Relaxed structures: Fdd2 Sr3P4(010) on I4/mmm Sr4P2O(101)

3 cells of Sr3P4(010) on 3 of Sr4P2O(101), with [103] along [1-3-1]; the film is strained by +0.8% and −4.9% in the plane and +1.7% along its normal. The learned potential PET-MAD placed the film on the substrate, for up to three pairs of terminations. DFT then relaxed up to 6 Å on each side of the interface, with the rest of the substrate held and the rest of the film rigid, and the same atoms of each slab alone.

The interface (15 O, 102 P and 114 Sr atoms), relaxed in r2SCAN+rVV10:
231
Lattice="-7.194 -8.3265 0 7.194 -8.3265 0 0 0 61.44" pbc="T T F"
Sr -4.81 -7.118 6.65
Sr -0.014 -7.118 6.65
Sr 4.782 -7.118 6.65
P -2.397 -12.734 7.336
P 2.399 -12.734 7.336
Sr -4.794 -10.847 7.279
Sr 0.002 -10.847 7.279
Sr 4.798 -10.847 7.279
P 0.001 -4.408 7.336
P -2.411 -8.417 8.095
P 2.385 -8.417 8.095
P -0.013 -0.091 8.095
Sr -0.004 -13.84 9.244
Sr -2.402 -5.514 9.244
Sr 2.394 -5.514 9.244
O -4.798 -11.063 9.768
Sr -2.399 -11.095 9.83
O -0.001 -11.063 9.768
Sr 2.397 -11.095 9.83
O 4.795 -11.063 9.768
Sr -0.001 -2.768 9.83
Sr -4.798 -8.538 10.59
Sr -0.002 -8.538 10.59
Sr 4.794 -8.538 10.59
P -4.796 -5.556 11.512
P 0 -5.556 11.512
P 4.796 -5.556 11.512
Sr 0 -11.819 12.133
Sr -2.398 -3.492 12.133
Sr 2.398 -3.492 12.133
P -2.398 -9.755 12.753
P 2.398 -9.755 12.753
P 0 -1.429 12.753
Sr 0 -15.182 13.625
Sr -2.398 -6.856 13.625
Sr 2.398 -6.856 13.625
Sr -2.398 -12.509 14.429
O 0 -12.509 14.429
Sr 2.398 -12.509 14.429
O -2.398 -4.183 14.429
Sr 0 -4.183 14.429
O 2.398 -4.183 14.429
Sr -4.796 -9.837 15.233
Sr 0 -9.837 15.233
Sr 4.796 -9.837 15.233
P -4.796 -6.937 16.105
P 0 -6.937 16.105
P 4.796 -6.937 16.105
Sr 0 -13.2 16.726
Sr -2.398 -4.874 16.726
Sr 2.398 -4.873 16.726
P -2.398 -11.136 17.346
P 2.398 -11.136 17.346
P 0 -2.81 17.346
Sr 0 -16.563 18.218
Sr -2.398 -8.237 18.218
Sr 2.398 -8.237 18.218
O 0 -13.891 19.022
Sr -4.796 -5.564 19.022
O -2.398 -5.564 19.022
Sr 0 -5.564 19.022
O 2.398 -5.564 19.022
Sr 4.796 -5.564 19.022
Sr 0 -11.218 19.826
Sr -2.398 -2.891 19.826
Sr 2.398 -2.891 19.826
P -4.796 -8.318 20.698
P 0 -8.318 20.698
P 4.796 -8.318 20.698
Sr 0 -14.581 21.318
Sr -2.398 -6.255 21.318
Sr 2.398 -6.255 21.318
P -2.398 -12.518 21.939
P 2.398 -12.518 21.939
P 0 -4.191 21.939
Sr -2.398 -9.618 22.811
Sr 2.398 -9.618 22.811
Sr 0 -1.292 22.811
Sr -0.02 -6.919 23.547
Sr -4.775 -7.048 23.606
O 0.002 -15.27 23.704
O 2.414 -6.982 23.655
Sr 4.793 -6.986 23.699
O -2.418 -6.842 23.655
Sr 0.118 -12.619 24.316
Sr -2.639 -4.268 24.284
Sr 2.503 -4.377 24.36
P -0.011 -9.74 25.027
P -4.767 -9.705 25.213
P 4.694 -9.662 25.243
Sr 2.112 -7.894 25.939
Sr 0.165 -15.768 26.047
Sr -2.325 -7.258 26.096
P 0.165 -5.604 26.285
P 2.369 -13.757 26.394
Sr -0.044 -2.698 26.456
P -2.377 -13.718 26.687
Sr -2.137 -10.576 26.944
Sr 2.14 -10.942 27.588
Sr 4.96 -8.093 27.967
O -0.108 -0.993 27.977
O -2.597 -8.535 28.056
Sr -4.943 -8.423 28.385
O 2.681 -8.319 28.401
Sr 2.205 -5.757 28.425
Sr -1.315 -7.434 29.637
Sr -1.149 -13.068 29.725
P -0.088 -10.281 29.803
Sr -0.889 -1.902 30.037
P 0.155 -4.55 30.207
P 0.056 -15.583 30.297
Sr 2.337 -8.702 30.779
P 3.475 -11.477 31.063
P 1.172 -11.49 31.191
P 3.534 -5.873 31.291
P -3.737 -8.675 31.377
P 1.241 -6.004 31.433
P -6.005 -8.704 31.501
Sr -4.979 -5.866 31.647
Sr 2.282 -3.154 31.747
P 4.501 -10.091 32.52
P -2.505 -12.897 32.695
Sr -1.199 -10.061 32.737
P -2.542 -7.313 32.671
Sr -1.331 -4.521 32.841
Sr 5.834 -7.343 32.893
Sr 2.319 -11.361 34.241
Sr 2.326 -5.964 34.324
Sr -4.845 -8.641 34.375
P 0.974 -14.235 34.495
P 0.952 -8.698 34.473
P 0.956 -3.146 34.485
P -0.144 -15.65 35.785
Sr -1.323 -12.851 35.792
P -2.465 -10.088 35.82
P -0.144 -10.099 35.785
Sr -1.323 -7.3 35.792
P 4.729 -7.313 35.82
P -2.465 -4.537 35.82
P -0.144 -4.548 35.785
Sr -1.323 -1.749 35.792
P 3.604 -11.476 37.139
P -3.59 -8.701 37.139
P 3.604 -5.925 37.139
Sr 2.292 -8.676 37.254
Sr -4.902 -5.901 37.254
Sr 2.292 -3.125 37.254
Sr -1.307 -10.063 38.756
Sr 5.887 -7.287 38.756
Sr -1.308 -4.512 38.756
P 0.007 -12.864 38.869
P 0.007 -7.313 38.869
P 0.007 -1.762 38.869
P 1.135 -14.246 40.191
P -3.739 -11.483 40.225
Sr 2.272 -11.461 40.218
Sr -4.922 -8.686 40.218
P 1.135 -8.695 40.191
P 3.455 -8.707 40.225
P -3.739 -5.932 40.225
Sr 2.272 -5.91 40.218
P 1.135 -3.144 40.191
P -2.643 -10.093 41.556
P 4.551 -7.317 41.556
P -2.643 -4.542 41.556
Sr -1.313 -12.856 41.67
Sr -1.313 -7.305 41.67
Sr -1.313 -1.754 41.67
Sr 2.285 -8.694 43.165
Sr -4.909 -5.918 43.165
Sr 2.285 -3.143 43.165
P 0.954 -11.484 43.282
P -6.24 -8.709 43.282
P 0.954 -5.933 43.282
P -2.465 -12.864 44.648
P -0.144 -12.874 44.613
Sr -1.323 -10.075 44.619
P 4.729 -10.088 44.648
P -2.465 -7.313 44.648
P -0.144 -7.323 44.613
Sr 5.871 -7.3 44.619
Sr -1.323 -4.524 44.619
P -0.144 -1.772 44.613
P -3.59 -11.476 45.966
P 3.604 -8.701 45.966
P -3.59 -5.925 45.966
Sr 2.292 -11.452 46.081
Sr -4.902 -8.676 46.081
Sr 2.292 -5.901 46.081
Sr -1.308 -12.838 47.583
Sr -1.308 -7.287 47.583
Sr -1.308 -1.736 47.583
P 0.007 -15.64 47.697
P 0.007 -10.089 47.697
P 0.007 -4.538 47.697
P 1.135 -11.471 49.019
P -6.059 -8.695 49.019
Sr 2.272 -8.686 49.045
Sr -4.921 -5.91 49.045
P 1.135 -5.92 49.019
Sr 2.272 -3.135 49.045
P 3.455 -11.483 49.052
P -3.739 -8.707 49.052
P 3.455 -5.932 49.052
P -2.643 -12.855 50.37
P 4.551 -10.08 50.37
P -2.643 -7.304 50.37
Sr -1.294 -10.061 50.506
Sr 5.899 -7.286 50.506
Sr -1.294 -4.51 50.506
Sr 2.261 -11.492 51.984
Sr -4.933 -8.716 51.984
Sr 2.261 -5.941 51.984
P 0.974 -14.277 52.138
P 0.974 -8.726 52.138
P 0.974 -3.175 52.138
Sr -1.409 -12.848 53.267
Sr -1.409 -7.297 53.267
Sr -1.409 -1.746 53.267
P -2.421 -10.059 53.463
P 4.773 -7.284 53.463
P -2.421 -4.508 53.463
P -0.125 -15.605 53.591
P -0.125 -10.054 53.591
P -0.125 -4.503 53.591
P 3.602 -11.532 54.796
P -3.592 -8.757 54.796
Sr 2.446 -8.778 54.804
Sr -4.748 -6.002 54.804
P 3.602 -5.981 54.796
Sr 2.446 -3.227 54.804

The strained slab of Fdd2 Sr3P4(010) alone (72 P and 54 Sr atoms), relaxed in r2SCAN+rVV10:
126
Lattice="-7.194 -8.3265 0 7.194 -8.3265 0 0 0 38.4" pbc="T T F"
P 0 -15.708 6.837
Sr -1.165 -12.952 6.776
P 0 -10.157 6.837
Sr -1.165 -7.402 6.776
P -0.001 -4.606 6.837
Sr -1.165 -1.85 6.776
P 3.459 -11.49 8.032
P -3.735 -8.715 8.032
P 3.459 -5.939 8.032
P 1.172 -11.475 8.161
P -6.022 -8.699 8.161
P 1.172 -5.924 8.162
Sr 2.188 -8.712 8.326
Sr -5.006 -5.936 8.326
Sr 2.188 -3.161 8.326
P -2.615 -12.909 9.454
P 4.579 -10.133 9.454
P -2.615 -7.358 9.454
Sr -1.321 -10.11 9.63
Sr 5.873 -7.335 9.63
Sr -1.321 -4.559 9.63
Sr 2.313 -11.45 11.106
Sr -4.881 -8.675 11.106
Sr 2.313 -5.899 11.106
P 0.957 -14.25 11.259
P 0.957 -8.699 11.259
P 0.957 -3.148 11.259
P -0.147 -15.66 12.566
Sr -1.326 -12.861 12.573
P -2.468 -10.099 12.601
P -0.147 -10.109 12.566
Sr -1.326 -7.31 12.573
P 4.726 -7.323 12.601
P -0.147 -4.558 12.566
P -2.468 -4.548 12.601
Sr -1.326 -1.759 12.573
P 3.601 -11.486 13.92
P -3.593 -8.711 13.92
P 3.601 -5.935 13.92
Sr 2.289 -8.687 14.035
Sr -4.905 -5.911 14.035
Sr 2.289 -3.135 14.035
Sr -1.31 -10.073 15.537
Sr 5.884 -7.298 15.537
Sr -1.31 -4.522 15.537
P 0.004 -12.875 15.65
P 0.004 -7.324 15.65
P 0.004 -1.773 15.65
P 1.132 -14.257 16.972
P -3.742 -11.493 17.006
Sr 2.27 -11.472 16.999
Sr -4.924 -8.696 16.999
P 1.132 -8.706 16.972
P 3.452 -8.718 17.006
P -3.742 -5.942 17.006
Sr 2.27 -5.921 16.999
P 1.132 -3.155 16.972
P -2.646 -10.103 18.337
P 4.548 -7.328 18.337
P -2.646 -4.552 18.337
Sr -1.316 -12.867 18.451
Sr -1.316 -7.316 18.451
Sr -1.316 -1.764 18.451
Sr 2.283 -8.704 19.946
Sr -4.911 -5.929 19.946
Sr 2.283 -3.153 19.946
P 0.951 -11.495 20.064
P -6.243 -8.719 20.064
P 0.951 -5.944 20.064
P -2.468 -12.874 21.429
P -0.147 -12.885 21.394
Sr -1.326 -10.086 21.4
P 4.726 -10.099 21.429
P -2.468 -7.323 21.429
P -0.147 -7.334 21.394
Sr 5.868 -7.31 21.4
Sr -1.326 -4.535 21.4
P -0.147 -1.783 21.394
P -3.593 -11.486 22.747
P 3.601 -8.711 22.747
P -3.593 -5.935 22.747
Sr 2.289 -11.462 22.862
Sr -4.905 -8.687 22.862
Sr 2.289 -5.911 22.862
Sr -1.31 -12.848 24.364
Sr -1.31 -7.298 24.364
Sr -1.31 -1.746 24.364
P 0.004 -15.65 24.478
P 0.004 -10.099 24.478
P 0.004 -4.548 24.478
P 1.132 -11.481 25.8
P 3.452 -11.493 25.833
P -6.062 -8.706 25.8
P -3.742 -8.718 25.833
Sr 2.27 -8.696 25.826
Sr -4.924 -5.921 25.826
P 1.132 -5.93 25.8
P 3.452 -5.942 25.833
Sr 2.27 -3.145 25.826
P -2.646 -12.866 27.151
P 4.548 -10.09 27.151
P -2.646 -7.314 27.151
Sr -1.297 -10.071 27.287
Sr 5.896 -7.296 27.287
Sr -1.297 -4.52 27.287
Sr 2.258 -11.502 28.765
Sr -4.936 -8.726 28.765
Sr 2.258 -5.951 28.765
P 0.971 -14.287 28.919
P 0.971 -8.736 28.919
P 0.971 -3.185 28.919
Sr -1.412 -12.858 30.048
Sr -1.412 -7.307 30.048
Sr -1.412 -1.756 30.048
P -2.424 -10.069 30.244
P 4.77 -7.294 30.244
P -2.424 -4.518 30.244
P -0.128 -15.615 30.372
P -0.128 -10.064 30.372
P -0.128 -4.513 30.372
P 3.599 -11.542 31.577
P -3.595 -8.767 31.577
Sr 2.444 -8.788 31.585
Sr -4.75 -6.013 31.585
P 3.599 -5.991 31.577
Sr 2.444 -3.237 31.585

The interface (15 O, 102 P and 114 Sr atoms), relaxed in r2SCAN+rVV10:
231
Lattice="-7.194 -8.3265 0 7.194 -8.3265 0 0 0 61.44" pbc="T T F"
Sr -2.403 -9.944 6.525
Sr 2.393 -9.944 6.525
Sr -0.005 -1.618 6.525
O -4.801 -9.344 6.676
O -0.005 -9.344 6.676
O 4.791 -9.344 6.676
Sr -4.802 -7.223 7.807
Sr -0.006 -7.223 7.807
Sr 4.79 -7.223 7.807
P -2.398 -12.559 8.425
P 2.398 -12.559 8.425
P 0 -4.233 8.425
Sr -4.796 -10.686 8.722
Sr 0 -10.686 8.722
Sr 4.796 -10.686 8.722
P -2.403 -8.358 9.443
P 2.393 -8.358 9.443
P -0.005 -0.031 9.443
Sr -0.002 -13.772 10.428
Sr -2.4 -5.445 10.428
Sr 2.396 -5.445 10.428
Sr -2.399 -11.054 11.146
Sr 2.397 -11.054 11.146
O -4.796 -11.044 11.147
O 0 -11.044 11.147
O 4.795 -11.044 11.147
Sr -0.001 -2.728 11.146
Sr -4.796 -8.455 11.936
Sr 0 -8.455 11.936
Sr 4.796 -8.455 11.936
P -4.796 -5.556 12.808
P 0 -5.556 12.808
P 4.796 -5.556 12.808
Sr 0 -11.819 13.428
Sr -2.398 -3.492 13.428
Sr 2.398 -3.492 13.428
P -2.398 -9.755 14.049
P 2.398 -9.755 14.049
P 0 -1.429 14.049
Sr 0 -15.182 14.921
Sr -2.398 -6.856 14.921
Sr 2.398 -6.856 14.921
Sr -2.398 -12.509 15.725
O 0 -12.509 15.725
Sr 2.398 -12.509 15.725
O -2.398 -4.183 15.725
Sr 0 -4.183 15.725
O 2.398 -4.183 15.725
Sr -4.796 -9.837 16.528
Sr 0 -9.837 16.528
Sr 4.796 -9.837 16.528
P -4.796 -6.937 17.4
P 0 -6.937 17.4
P 4.796 -6.937 17.4
Sr 0 -13.2 18.021
Sr -2.398 -4.874 18.021
Sr 2.398 -4.873 18.021
P -2.398 -11.136 18.642
P 2.398 -11.136 18.642
P 0 -2.81 18.642
Sr 0 -16.563 19.514
Sr -2.398 -8.237 19.514
Sr 2.398 -8.237 19.514
O 0 -13.891 20.317
Sr -4.796 -5.564 20.317
O -2.398 -5.564 20.317
Sr 0 -5.564 20.317
O 2.398 -5.564 20.317
Sr 4.796 -5.564 20.317
Sr 0 -11.218 21.121
Sr -2.398 -2.891 21.121
Sr 2.398 -2.891 21.121
P -4.796 -8.318 21.993
P 0 -8.318 21.993
P 4.796 -8.318 21.993
Sr 0 -14.581 22.614
Sr -2.398 -6.255 22.614
Sr 2.398 -6.255 22.614
P 2.403 -12.439 23.119
P -2.447 -12.452 23.22
P 0.041 -4.155 23.164
Sr 2.579 -9.515 23.911
Sr 0.079 -1.218 24.129
Sr -2.579 -9.516 24.28
O 2.367 -7.092 24.934
Sr 4.811 -6.875 24.924
Sr -4.79 -6.805 24.912
O 0.003 -14.998 24.994
Sr -0.061 -7.154 25.031
O -2.425 -6.856 24.991
Sr -2.257 -4.202 25.335
Sr 0.021 -12.299 25.354
Sr 2.255 -4.458 25.62
P 5.094 -9.622 26.341
P -4.84 -9.414 26.636
P -0.385 -9.659 26.817
P 2.281 -13.123 27.232
Sr 2.523 -8.005 27.244
Sr 0.017 -15.369 27.339
P -0.184 -5.205 27.455
Sr -2.45 -7.178 27.666
P 4.506 -5.706 27.706
Sr -2.719 -11.17 28.139
Sr 0.262 -2.482 28.16
Sr 4.08 -11.237 28.592
P -4.637 -5.617 29.333
Sr 0.759 -11.412 29.429
Sr 1.301 -5.825 29.996
P 2.475 -8.923 30.076
Sr -5.335 -8.436 30.185
P 2.526 -2.992 30.363
Sr 4.876 -7.167 30.691
P -1.16 -1.686 31.117
P -1.275 -12.693 31.234
P 3.781 -10.098 31.407
P -1.137 -7.293 31.439
P 3.664 -4.477 31.57
Sr -2.526 -4.612 31.659
P -3.342 -7.361 31.854
Sr -2.417 -10.039 31.998
P -0.133 -0.241 32.505
P -0.009 -11.533 32.699
P -0.019 -5.894 32.807
Sr 1.272 -14.169 32.874
Sr 1.29 -8.667 32.912
Sr 1.162 -3.032 33.003
Sr -2.339 -12.871 34.429
Sr 4.892 -9.925 34.355
Sr -2.266 -7.185 34.538
P -3.724 -10.023 34.647
P 3.503 -7.278 34.594
P -3.693 -4.456 34.597
P 0.082 -14.209 35.946
Sr 1.224 -11.421 35.918
P 0.082 -8.658 35.946
P 2.403 -8.669 35.911
Sr -5.97 -8.645 35.918
P -4.791 -5.893 35.911
Sr 1.224 -5.87 35.918
P 0.082 -3.107 35.946
P 2.403 -3.118 35.911
P -1.043 -12.822 37.264
P -1.043 -7.271 37.264
P -1.043 -1.72 37.264
Sr -2.355 -10.022 37.38
Sr 4.839 -7.246 37.38
Sr -2.355 -4.471 37.38
Sr 1.24 -14.184 38.882
Sr 1.24 -8.633 38.882
Sr 1.24 -3.082 38.882
P 2.554 -11.434 38.995
P -4.64 -8.659 38.995
P 2.554 -5.883 38.995
Sr -2.374 -12.807 40.343
P -3.512 -10.041 40.317
Sr 4.82 -10.031 40.343
Sr -2.374 -7.256 40.343
P 3.682 -7.265 40.317
P -3.512 -4.49 40.317
P -1.192 -10.053 40.351
P 6.002 -7.277 40.351
P -1.192 -4.502 40.351
P -0.096 -14.214 41.682
P -0.096 -8.663 41.682
P -0.096 -3.112 41.682
Sr 1.234 -11.426 41.795
Sr -5.96 -8.651 41.795
Sr 1.234 -5.875 41.795
Sr -2.361 -10.039 43.291
Sr 4.833 -7.264 43.291
Sr -2.361 -4.488 43.291
P 3.502 -10.054 43.408
P -3.692 -7.279 43.408
P 3.502 -4.503 43.408
Sr 1.224 -14.196 44.745
P 2.403 -11.444 44.739
P -4.791 -8.669 44.739
Sr 1.224 -8.645 44.745
P 2.403 -5.893 44.739
Sr 1.224 -3.094 44.745
P 0.082 -11.434 44.774
P 0.082 -5.883 44.774
P 0.082 -0.332 44.774
P -1.043 -10.046 46.092
P 6.151 -7.271 46.092
P -1.043 -4.495 46.092
Sr -2.355 -12.797 46.207
Sr 4.839 -10.022 46.207
Sr -2.355 -7.246 46.207
Sr 1.24 -11.408 47.709
Sr -5.954 -8.633 47.709
Sr 1.24 -5.857 47.709
P 2.554 -8.659 47.823
P -4.64 -5.883 47.823
P 2.554 -3.108 47.823
P 3.682 -10.041 49.145
P -3.512 -7.265 49.145
P 3.682 -4.49 49.145
P -1.192 -12.828 49.178
Sr -2.374 -10.031 49.171
P -1.192 -7.277 49.178
Sr 4.82 -7.256 49.171
Sr -2.374 -4.48 49.171
P -1.192 -1.726 49.178
P -0.096 -11.425 50.496
P -0.096 -5.874 50.496
P -0.096 -0.323 50.496
Sr 1.253 -14.182 50.632
Sr 1.253 -8.631 50.632
Sr 1.253 -3.08 50.632
Sr -2.386 -12.837 52.109
Sr 4.808 -10.061 52.109
Sr -2.386 -7.286 52.109
P -3.673 -10.072 52.264
P 3.521 -7.296 52.264
P -3.673 -4.521 52.264
Sr 1.138 -11.418 53.393
Sr -6.056 -8.642 53.393
Sr 1.138 -5.867 53.393
P 0.126 -14.18 53.589
P 0.126 -8.629 53.589
P 0.126 -3.078 53.589
P 2.422 -8.624 53.717
P -4.772 -5.848 53.717
P 2.422 -3.073 53.717
P -1.045 -12.877 54.922
Sr -2.2 -10.123 54.93
P -1.045 -7.326 54.922
Sr 4.994 -7.348 54.93
Sr -2.2 -4.572 54.93
P -1.045 -1.775 54.922
